Relaxed structures: Pnma PdSi(111) on I-4 BAsO4(100)

2 cells of PdSi(111) on 3 of BAsO4(100), with [10-1] along [011]; the film is strained by +4.1% and −2.3% in the plane and −0.4% along its normal. The learned potential PET-MAD placed the film on the substrate, for up to three pairs of terminations. DFT then relaxed up to 6 Å on each side of the interface, with the rest of the substrate held and the rest of the film rigid, and the same atoms of each slab alone.

The strained slab of Pnma PdSi(111) alone (40 Pd and 40 Si atoms), relaxed in r2SCAN+rVV10:
80
Lattice="4.4472 6.8046 0 -8.8945 6.8046 0 0 0 25.6" pbc="T T F"
Pd -7.777 7.838 6.845
Pd -1.107 7.838 6.845
Si -3.42 7.285 7.247
Si 3.251 7.285 7.247
Si 1.071 3.282 7.403
Si -1.153 10.086 7.403
Si -1.326 3.934 7.554
Pd -5.255 9.043 7.599
Pd 1.416 9.043 7.599
Si -3.55 10.739 7.554
Pd -4.033 5.008 7.825
Pd 2.638 5.008 7.825
Si -5.908 6.632 7.832
Si 0.762 6.632 7.832
Pd -1.608 6.025 8.803
Pd -3.832 12.83 8.803
Pd -0.512 1.96 9.112
Pd -2.735 8.765 9.112
Si -5.162 8.384 9.838
Si 1.508 8.384 9.838
Pd 1.852 3.271 10.02
Pd -0.372 10.075 10.02
Si -0.664 4.154 10.137
Si -2.888 10.959 10.137
Si -3.36 5.159 10.203
Si 3.31 5.159 10.203
Pd -5.848 6.039 10.333
Pd 0.823 6.039 10.333
Si -7.7 7.734 10.543
Si -1.029 7.734 10.543
Pd -3.533 7.31 11.402
Pd 3.138 7.31 11.402
Pd -2.403 3.237 11.643
Pd -4.627 10.041 11.643
Si 1.806 2.82 12.433
Si -0.418 9.625 12.433
Pd -0.07 4.512 12.638
Pd -2.293 11.317 12.638
Si -2.584 5.402 12.772
Si -5.273 6.398 12.828
Si 1.398 6.398 12.828
Si -4.808 12.207 12.772
Pd -7.789 7.29 12.962
Pd -1.118 7.29 12.962
Si -0.77 2.176 13.167
Si -2.994 8.98 13.167
Pd -5.453 8.567 13.963
Pd 1.218 8.567 13.963
Pd -4.3 4.481 14.191
Pd 2.371 4.481 14.191
Si -0.137 4.054 15.025
Si -2.361 10.858 15.025
Pd -1.992 5.751 15.22
Pd -4.216 12.556 15.22
Si -4.486 6.633 15.381
Si 2.185 6.633 15.381
Si -7.186 7.631 15.466
Si -0.515 7.631 15.466
Pd -0.806 1.708 15.564
Pd -3.03 8.513 15.564
Si -2.678 3.424 15.765
Si -4.902 10.229 15.765
Pd 1.549 3.028 16.442
Pd -0.675 9.833 16.442
Pd -6.234 5.742 16.769
Pd 0.436 5.742 16.769
Si -2.004 5.203 17.692
Si -4.228 12.008 17.692
Pd -3.846 6.822 17.781
Pd 2.825 6.822 17.781
Pd -2.668 2.813 18.032
Si -6.516 7.858 17.997
Si 0.155 7.858 17.997
Pd -4.892 9.618 18.032
Si 0.023 1.701 18.124
Si -2.2 8.505 18.124
Si -4.5 4.518 18.364
Si 2.171 4.518 18.364
Pd -0.147 3.946 18.713
Pd -2.371 10.75 18.713

The interface (27 As, 27 B, 108 O, 40 Pd and 40 Si atoms), relaxed in r2SCAN+rVV10:
242
Lattice="4.4472 6.8046 0 -8.8945 6.8046 0 0 0 48" pbc="T T F"
O -1.49 4.058 7.04
O -5.938 10.863 7.04
O -1.49 10.863 7.04
O -3.524 5.933 7.732
O 0.923 5.933 7.732
O -3.524 12.737 7.732
As -2.167 4.945 8.179
As 2.28 4.945 8.179
As -2.167 11.75 8.179
B -4.31 6.535 8.675
B 0.138 6.535 8.675
B -4.31 13.34 8.675
O -5.6 6.198 8.924
O -1.153 6.198 8.924
O 3.295 6.198 8.924
O -8.195 7.59 9.384
O -3.748 7.59 9.384
O 0.7 7.59 9.384
O -2.9 4.258 9.579
O 1.547 4.258 9.579
O -2.9 11.063 9.579
O -1.248 2.603 9.86
O -5.695 9.407 9.86
O -1.248 9.407 9.86
As -0.03 1.728 10.611
B -2.234 3.441 10.563
B 2.213 3.441 10.563
As -4.477 8.532 10.611
As -0.03 8.532 10.611
B -2.234 10.245 10.563
O -3.239 2.638 11.294
O 1.208 2.638 11.294
O -3.239 9.442 11.294
O -1.5 4.206 11.587
O -5.947 11.011 11.587
O -1.5 11.011 11.587
O -0.732 0.8 11.829
O -5.18 7.605 11.829
O -0.732 7.605 11.829
O -3.455 6.006 12.095
O 0.993 6.006 12.095
O -3.455 12.811 12.095
B 0 0 12.821
As -6.671 5.103 12.821
As -2.224 5.103 12.821
As 2.224 5.103 12.821
B -4.447 6.805 12.821
B 0 6.805 12.821
O -5.439 6.006 13.555
O -0.992 6.006 13.555
O 3.455 6.006 13.555
O -8.161 7.603 13.813
O -3.714 7.603 13.813
O 0.734 7.603 13.813
O -2.957 4.2 14.053
O 1.49 4.201 14.053
O -2.957 11.005 14.053
O -1.232 2.604 14.311
O -5.679 9.409 14.311
O -1.232 9.409 14.311
As 0 1.701 15.045
B -2.224 3.402 15.045
B 2.224 3.402 15.045
As -4.447 8.506 15.045
As 0 8.506 15.045
B -2.224 10.207 15.045
O -3.216 2.604 15.779
O 1.232 2.604 15.779
O -3.216 9.409 15.779
O -1.49 4.2 16.037
O -5.937 11.005 16.037
O -1.49 11.005 16.037
O -0.734 0.798 16.277
O -5.181 7.603 16.277
O -0.734 7.603 16.277
O -3.455 6.006 16.535
O 0.992 6.006 16.535
O -3.455 12.811 16.535
B 0 0 17.269
As -6.671 5.103 17.269
As -2.224 5.103 17.269
As 2.224 5.103 17.269
B -4.447 6.805 17.269
B 0 6.805 17.269
O -5.439 6.006 18.002
O -0.992 6.006 18.002
O 3.455 6.006 18.002
O -8.161 7.603 18.261
O -3.714 7.603 18.261
O 0.734 7.603 18.261
O -2.957 4.2 18.5
O 1.49 4.201 18.5
O -2.957 11.005 18.5
O -1.232 2.604 18.758
O -5.679 9.409 18.758
O -1.232 9.409 18.758
As 0 1.701 19.492
B -2.224 3.402 19.492
B 2.224 3.402 19.492
As -4.447 8.506 19.492
As 0 8.506 19.492
B -2.224 10.207 19.492
O -3.216 2.604 20.226
O 1.232 2.604 20.226
O -3.216 9.409 20.226
O -1.49 4.2 20.484
O -5.937 11.005 20.484
O -1.49 11.005 20.484
O -0.734 0.798 20.724
O -5.181 7.603 20.724
O -0.734 7.603 20.724
O -3.455 6.006 20.982
O 0.992 6.006 20.982
O -3.455 12.811 20.982
B 0 -0.001 21.705
As -2.23 5.098 21.725
As 2.225 5.11 21.702
B -4.449 6.8 21.71
B -0.007 6.8 21.709
As -2.225 11.907 21.706
O -5.448 6.001 22.44
O -0.991 6.001 22.433
O 3.454 6.007 22.439
O -8.155 7.604 22.698
O -3.729 7.603 22.698
O 0.732 7.597 22.701
O 1.5 4.208 22.929
O -2.964 11.003 22.924
O -2.944 4.227 22.973
O -1.262 2.593 23.181
O -5.66 9.425 23.214
O -1.249 9.39 23.194
As 0.019 1.771 23.87
As -4.451 8.483 23.937
As 0.01 8.523 23.907
B -6.656 10.223 23.925
B -2.252 10.186 23.918
B -2.205 3.446 24.007
O 1.239 2.621 24.649
O -3.237 2.603 24.674
O -3.244 9.408 24.652
O -5.968 11.039 24.921
O -1.534 10.985 24.905
O -1.481 4.124 24.996
O -0.652 0.814 25.126
O -0.72 7.601 25.14
O -5.232 7.616 25.172
O -3.232 6.33 25.445
O -7.651 6.239 25.533
O 1.184 6.274 25.541
B -0.167 6.536 25.837
B -4.45 6.567 25.766
B -4.493 13.398 25.8
As 2.228 5.07 26.226
As -2.171 11.82 26.226
As -2.177 4.645 26.57
O -5.242 5.847 26.742
O 3.644 5.922 26.715
O -0.847 5.882 26.765
O -2.937 10.796 27.325
O -1.117 3.476 27.585
O 1.834 4.153 27.553
Si -0.728 3.798 29.137
Si -2.813 10.753 29.104
Si -2.865 7.203 29.32
Si 1.768 4.491 29.383
Si 3.772 7.209 29.378
Si 1.324 7.896 29.369
Si -5.375 7.989 29.385
Pd 1.126 2.061 29.522
Pd -1.07 8.888 29.456
Si -4.892 4.505 29.718
Pd -0.181 6.103 29.664
Pd -6.847 6.177 29.725
Pd -4.919 11.84 30.441
Pd -2.631 5.03 30.486
Pd -3.693 9.177 30.767
Pd -1.461 2.313 30.886
Si 1.052 2.722 31.743
Si -1.203 9.541 31.704
Si 3.167 6.908 31.945
Si -3.492 6.979 31.905
Pd -6.014 7.812 31.904
Pd 0.632 7.827 31.873
Si -7.565 5.92 32.004
Si -0.846 5.924 31.98
Pd -4.984 5.079 32.183
Pd 1.66 5.063 32.194
Si -3.111 3.389 32.348
Si -5.332 10.198 32.321
Pd -0.649 3.784 33.221
Pd -2.881 10.579 33.205
Pd 0.434 1.052 33.471
Pd -1.775 7.857 33.472
Si -5.974 8.272 34.263
Si 0.697 8.272 34.263
Pd -4.098 6.58 34.468
Pd 2.572 6.58 34.468
Si -1.584 5.69 34.602
Si -3.807 12.495 34.602
Si -5.565 4.694 34.658
Si 1.105 4.694 34.658
Pd -3.049 3.802 34.792
Pd -5.273 10.607 34.792
Si -1.174 2.112 34.997
Si -3.398 8.916 34.997
Pd 1.267 2.528 35.803
Pd -0.956 9.332 35.803
Pd -6.529 6.62 36.055
Pd 0.142 6.62 36.055
Si -4.028 7.045 36.855
Si 2.643 7.045 36.855
Pd -2.166 5.318 37.104
Pd -4.39 12.123 37.104
Si 0.288 4.436 37.172
Si -1.936 11.241 37.172
Si -3.654 3.428 37.289
Si -5.878 10.232 37.289
Pd -1.152 2.549 37.393
Pd -3.375 9.353 37.393
Si -8.149 7.659 37.589
Si -1.478 7.659 37.589
Pd -5.69 8.078 38.405
Pd 0.981 8.078 38.405
Pd -4.669 5.388 38.5
Pd 2.002 5.388 38.5
Pd -0.195 4.129 39.597
Si -2.088 5.794 39.571
Pd -2.419 10.934 39.597
Si -4.311 12.599 39.571
Si -6.726 10.054 39.758
Si -0.055 10.054 39.758
Pd 0.714 1.376 39.89
Si -1.68 2.257 39.935
Pd -1.509 8.181 39.89
Si -3.904 9.062 39.935
Si -6.301 6.435 40.227
Si 0.37 6.435 40.227
Pd -3.983 6.878 40.681
Pd 2.688 6.878 40.681
Pd -2.749 4.061 41.025
Pd -4.973 10.866 41.025

The strained slab of Pnma PdSi(111) alone (40 Pd and 40 Si atoms), relaxed in r2SCAN+rVV10:
80
Lattice="4.4472 6.8046 0 -8.8945 6.8046 0 0 0 25.6" pbc="T T F"
Si -0.512 3.797 6.883
Si -2.736 10.601 6.883
Si -2.836 7.204 7.002
Si 3.835 7.204 7.002
Pd 1.23 2.014 7.132
Si -5.273 7.898 7.074
Si 1.398 7.898 7.074
Pd -0.993 8.818 7.132
Si -4.826 4.463 7.382
Si 1.845 4.463 7.382
Pd -6.754 6.09 7.404
Pd -0.083 6.09 7.404
Pd -2.579 5.028 8.168
Pd -4.802 11.832 8.168
Pd -1.454 2.335 8.6
Pd -3.678 9.14 8.6
Si 1.002 2.753 9.355
Si -1.222 9.557 9.354
Si -3.478 6.925 9.588
Si 3.193 6.925 9.588
Pd -6.037 7.84 9.569
Pd 0.633 7.841 9.569
Si -7.528 5.938 9.7
Si -0.857 5.938 9.7
Pd -5 5.09 9.875
Pd 1.67 5.09 9.875
Si -3.133 3.405 10.028
Si -5.356 10.21 10.028
Pd -0.656 3.795 10.916
Pd -2.879 10.599 10.916
Pd 0.44 1.068 11.129
Pd -1.783 7.873 11.129
Si -5.983 8.289 11.943
Si 0.688 8.289 11.943
Pd -4.107 6.597 12.148
Pd 2.563 6.597 12.148
Si -5.575 4.711 12.338
Si 1.096 4.711 12.338
Si -1.593 5.707 12.282
Si -3.817 12.512 12.282
Pd -3.059 3.819 12.473
Pd -5.282 10.624 12.473
Si -1.183 2.129 12.677
Si -3.407 8.933 12.677
Pd 1.258 2.545 13.483
Pd -0.966 9.35 13.483
Pd -6.538 6.637 13.735
Pd 0.133 6.637 13.735
Si -4.037 7.062 14.535
Si 2.634 7.062 14.535
Pd -2.175 5.335 14.784
Pd -4.399 12.14 14.784
Si 0.279 4.454 14.853
Si -1.945 11.258 14.853
Si -3.663 3.445 14.97
Si -5.887 10.249 14.97
Pd -1.161 2.566 15.073
Pd -3.384 9.37 15.073
Si -8.158 7.676 15.27
Si -1.487 7.676 15.27
Pd -5.699 8.095 16.085
Pd 0.972 8.095 16.085
Pd -4.678 5.405 16.18
Pd 1.992 5.405 16.18
Pd -0.204 4.146 17.277
Si -2.097 5.811 17.251
Pd -2.428 10.951 17.277
Si -4.32 12.616 17.251
Si -6.735 10.071 17.438
Si -0.064 10.071 17.438
Pd 0.705 1.393 17.57
Si -1.689 2.274 17.615
Pd -1.519 8.198 17.57
Si -3.913 9.079 17.615
Si -6.31 6.452 17.907
Si 0.361 6.452 17.907
Pd -3.992 6.895 18.361
Pd 2.679 6.895 18.361
Pd -2.759 4.078 18.705
Pd -4.982 10.883 18.705

The interface (27 As, 27 B, 108 O, 40 Pd and 40 Si atoms), relaxed in r2SCAN+rVV10:
242
Lattice="4.4472 6.8046 0 -8.8945 6.8046 0 0 0 48" pbc="T T F"
O -1.49 4.058 7.058
O -5.938 10.863 7.058
O -1.49 10.863 7.058
O -3.524 5.933 7.749
O 0.923 5.933 7.749
O -3.524 12.737 7.749
As -2.167 4.945 8.196
As 2.28 4.945 8.196
As -2.167 11.75 8.196
B -4.31 6.535 8.692
B 0.138 6.535 8.692
B -4.31 13.34 8.692
O -5.6 6.198 8.941
O -1.153 6.198 8.941
O 3.295 6.198 8.941
O -8.195 7.59 9.401
O -3.748 7.59 9.401
O 0.7 7.59 9.401
O -2.9 4.258 9.597
O 1.547 4.258 9.597
O -2.9 11.063 9.597
O -1.248 2.603 9.878
O -5.695 9.407 9.878
O -1.248 9.407 9.878
As -0.03 1.728 10.629
B -2.234 3.441 10.58
B 2.213 3.441 10.58
As -4.477 8.532 10.629
As -0.03 8.532 10.629
B -2.234 10.245 10.58
O -3.239 2.638 11.312
O 1.208 2.638 11.312
O -3.239 9.442 11.312
O -1.5 4.206 11.605
O -5.947 11.011 11.605
O -1.5 11.011 11.605
O -0.732 0.8 11.846
O -5.18 7.605 11.846
O -0.732 7.605 11.846
O -3.455 6.006 12.112
O 0.993 6.006 12.112
O -3.455 12.811 12.112
B 0 0 12.839
As -6.671 5.103 12.839
As -2.224 5.103 12.839
As 2.224 5.103 12.839
B -4.447 6.805 12.839
B 0 6.805 12.839
O -5.439 6.006 13.572
O -0.992 6.006 13.572
O 3.455 6.006 13.572
O -8.161 7.603 13.831
O -3.714 7.603 13.831
O 0.734 7.603 13.831
O -2.957 4.2 14.07
O 1.49 4.201 14.07
O -2.957 11.005 14.07
O -1.232 2.604 14.329
O -5.679 9.409 14.329
O -1.232 9.409 14.329
As 0 1.701 15.062
B -2.224 3.402 15.062
B 2.224 3.402 15.062
As -4.447 8.506 15.062
As 0 8.506 15.062
B -2.224 10.207 15.062
O -3.216 2.604 15.796
O 1.232 2.604 15.796
O -3.216 9.409 15.796
O -1.49 4.2 16.054
O -5.937 11.005 16.054
O -1.49 11.005 16.054
O -0.734 0.798 16.294
O -5.181 7.603 16.294
O -0.734 7.603 16.294
O -3.455 6.006 16.552
O 0.992 6.006 16.552
O -3.455 12.811 16.552
B 0 0 17.286
As -6.671 5.103 17.286
As -2.224 5.103 17.286
As 2.224 5.103 17.286
B -4.447 6.805 17.286
B 0 6.805 17.286
O -5.439 6.006 18.02
O -0.992 6.006 18.02
O 3.455 6.006 18.02
O -8.161 7.603 18.278
O -3.714 7.603 18.278
O 0.734 7.603 18.278
O -2.957 4.2 18.518
O 1.49 4.201 18.518
O -2.957 11.005 18.518
O -1.232 2.604 18.776
O -5.679 9.409 18.776
O -1.232 9.409 18.776
As 0 1.701 19.51
B -2.224 3.402 19.51
B 2.224 3.402 19.51
As -4.447 8.506 19.51
As 0 8.506 19.51
B -2.224 10.207 19.51
O -3.216 2.604 20.243
O 1.232 2.604 20.243
O -3.216 9.409 20.243
O -1.49 4.2 20.502
O -5.937 11.005 20.502
O -1.49 11.005 20.502
O -0.734 0.798 20.741
O -5.181 7.603 20.741
O -0.734 7.603 20.741
O -3.455 6.006 20.999
O 0.992 6.006 20.999
O -3.455 12.811 20.999
As -2.229 5.1 21.723
As 2.213 5.093 21.737
B -4.453 6.802 21.727
B -0.002 6.793 21.725
B 4.438 6.798 21.729
As -2.229 11.906 21.721
O 3.45 5.998 22.449
O -5.447 6 22.452
O -1.005 6.003 22.454
O -8.171 7.598 22.724
O -3.735 7.605 22.727
O 0.731 7.579 22.732
O -2.97 4.184 22.931
O -2.95 10.975 22.924
O 1.46 4.214 22.955
O -1.23 2.608 23.25
O -5.703 9.448 23.221
O -1.225 9.369 23.237
As 0.016 1.712 23.946
As -4.455 8.574 23.904
B -2.211 10.207 23.943
B -2.234 3.42 23.956
B 2.221 3.491 24.023
As 0.024 8.496 23.951
O -3.223 2.609 24.682
O 1.208 2.612 24.704
O -3.216 9.413 24.668
O -1.562 4.269 24.92
O -1.511 11.036 24.896
O -6.02 11.082 24.962
O -0.725 0.756 25.159
O -0.677 7.584 25.209
O -5.189 7.654 25.155
O -7.738 6.192 25.512
O -3.29 6.314 25.534
O 1.197 6.187 25.674
B -4.594 6.604 25.823
B -4.604 13.28 25.829
B -0.064 6.534 25.912
As -2.297 5.055 26.249
As -2.27 11.777 26.243
As 2.114 4.845 26.554
O -5.354 5.923 26.735
O 3.598 5.839 26.79
O -0.907 5.889 26.812
O -3.056 4.177 27.381
O -2.86 10.812 27.389
O 1.523 5.994 28.47
Pd -4.214 10.166 29.081
Pd -2.022 3.204 29.173
Pd 3.643 6.088 29.408
Pd -3.311 6.156 29.49
Si 1 5.681 29.955
Si -5.611 5.705 30.069
Si -0.91 1.456 30.247
Si -3.18 8.343 30.174
Pd -0.851 7.42 30.345
Pd -7.417 7.483 30.337
Si -5.977 9.374 30.331
Si 0.665 9.261 30.455
Pd 0.511 3.387 30.566
Si -1.451 5.016 30.6
Pd -1.672 10.17 30.593
Si -3.572 11.863 30.66
Pd 2.735 4.664 31.618
Pd -3.89 4.612 31.673
Pd 1.672 7.329 31.74
Pd -4.942 7.376 31.77
Si -7.396 6.935 32.627
Si -0.775 6.935 32.644
Pd -0.413 1.771 32.768
Pd -2.656 8.61 32.793
Si -5.179 9.514 32.918
Si -2.912 2.662 32.951
Si 1.01 3.709 32.985
Si -1.233 10.529 33.007
Pd -1.419 4.564 33.067
Pd -3.69 11.395 33.104
Si -3.305 6.298 33.345
Si 3.33 6.297 33.335
Pd -5.808 5.899 34.169
Pd 0.848 5.891 34.166
Pd -6.935 8.622 34.417
Pd -0.264 8.622 34.417
Si -0.482 1.402 35.224
Si -2.706 8.206 35.224
Pd -2.358 3.093 35.429
Pd -4.582 9.898 35.429
Si -4.872 3.983 35.563
Si 1.799 3.983 35.563
Si -0.891 4.979 35.62
Si -3.114 11.784 35.62
Pd -3.407 5.871 35.754
Pd 3.264 5.871 35.754
Si -5.282 7.562 35.959
Si 1.389 7.562 35.959
Pd -7.748 7.141 36.765
Pd -1.077 7.141 36.765
Pd 0.078 3.054 36.99
Pd -2.146 9.858 36.99
Si -2.413 2.645 37.84
Si -4.637 9.449 37.84
Pd -4.243 4.33 37.959
Pd 2.428 4.33 37.959
Si -0.146 5.195 38.199
Si -2.37 11.999 38.199
Si -2.777 6.197 38.298
Si 3.893 6.197 38.298
Pd -5.323 7.081 38.326
Pd 1.348 7.081 38.326
Si -7.179 8.818 38.549
Si -0.508 8.818 38.549
Pd -0.781 1.611 39.273
Pd -3.005 8.416 39.273
Pd -1.891 4.284 39.726
Pd -4.115 11.089 39.726
Si -4.208 3.805 40.435
Si 2.462 3.805 40.435
Pd -6.104 5.399 40.526
Pd 0.567 5.399 40.526
Si -2.126 6.485 40.831
Si -4.541 7.153 40.82
Si 2.13 7.153 40.82
Pd -7.015 8.172 40.801
Pd -0.344 8.172 40.801
Si -4.35 13.29 40.831
Si 0.104 3.102 41.011
Si -2.12 9.906 41.011

The strained slab of Pnma PdSi(111) alone (40 Pd and 40 Si atoms), relaxed in r2SCAN+rVV10:
80
Lattice="4.4472 6.8046 0 -8.8945 6.8046 0 0 0 25.6" pbc="T T F"
Pd -2.033 3.372 6.9
Pd -4.257 10.177 6.9
Pd -3.278 6.113 7.22
Pd 3.393 6.113 7.22
Si -5.615 5.691 7.682
Si 1.056 5.691 7.682
Si -0.949 1.521 7.87
Si -3.172 8.326 7.87
Pd -7.503 7.449 8.038
Pd -0.832 7.449 8.038
Si -6.024 9.307 8.088
Si 0.646 9.307 8.088
Pd 0.521 3.388 8.289
Pd -1.702 10.193 8.289
Si -1.387 5.081 8.355
Si -3.611 11.885 8.355
Pd -3.928 4.607 9.389
Pd 2.743 4.607 9.389
Pd -4.975 7.344 9.464
Pd 1.696 7.344 9.464
Si -7.396 6.913 10.327
Si -0.726 6.913 10.327
Pd -0.414 1.76 10.47
Pd -2.637 8.564 10.47
Si -2.929 2.667 10.633
Si -5.152 9.471 10.633
Si 0.995 3.687 10.719
Si -1.228 10.492 10.719
Pd -1.447 4.558 10.795
Pd -3.67 11.362 10.795
Si -3.31 6.283 11.043
Si 3.361 6.283 11.043
Pd -5.8 5.869 11.871
Pd 0.871 5.869 11.871
Pd -6.919 8.593 12.114
Pd -0.248 8.593 12.114
Si -0.466 1.372 12.922
Si -2.69 8.177 12.922
Pd -2.342 3.064 13.127
Pd -4.565 9.868 13.127
Si -4.856 3.954 13.261
Si 1.815 3.954 13.261
Si -0.875 4.95 13.317
Si -3.098 11.755 13.317
Pd -3.39 5.842 13.452
Pd 3.28 5.842 13.452
Si -5.266 7.532 13.657
Si 1.405 7.532 13.657
Pd -7.732 7.112 14.463
Pd -1.061 7.112 14.463
Pd 0.094 3.025 14.688
Pd -2.13 9.829 14.688
Si -2.397 2.615 15.538
Si -4.62 9.42 15.538
Pd -4.226 4.3 15.656
Pd 2.445 4.3 15.656
Si -0.13 5.165 15.897
Si -2.354 11.97 15.897
Si -2.761 6.168 15.996
Si 3.91 6.168 15.996
Pd -5.306 7.052 16.024
Pd 1.365 7.052 16.024
Si -7.162 8.788 16.247
Si -0.491 8.788 16.247
Pd -0.765 1.582 16.97
Pd -2.989 8.387 16.97
Pd -1.875 4.255 17.423
Pd -4.098 11.059 17.423
Si -4.192 3.776 18.133
Si -6.416 10.58 18.133
Pd -6.088 5.37 18.224
Pd 0.583 5.37 18.224
Si -2.11 6.456 18.528
Si -4.525 7.124 18.518
Si 2.146 7.124 18.518
Pd -6.999 8.143 18.499
Pd -0.328 8.143 18.499
Si -4.334 13.261 18.528
Si 0.12 3.073 18.709
Si -2.104 9.877 18.709
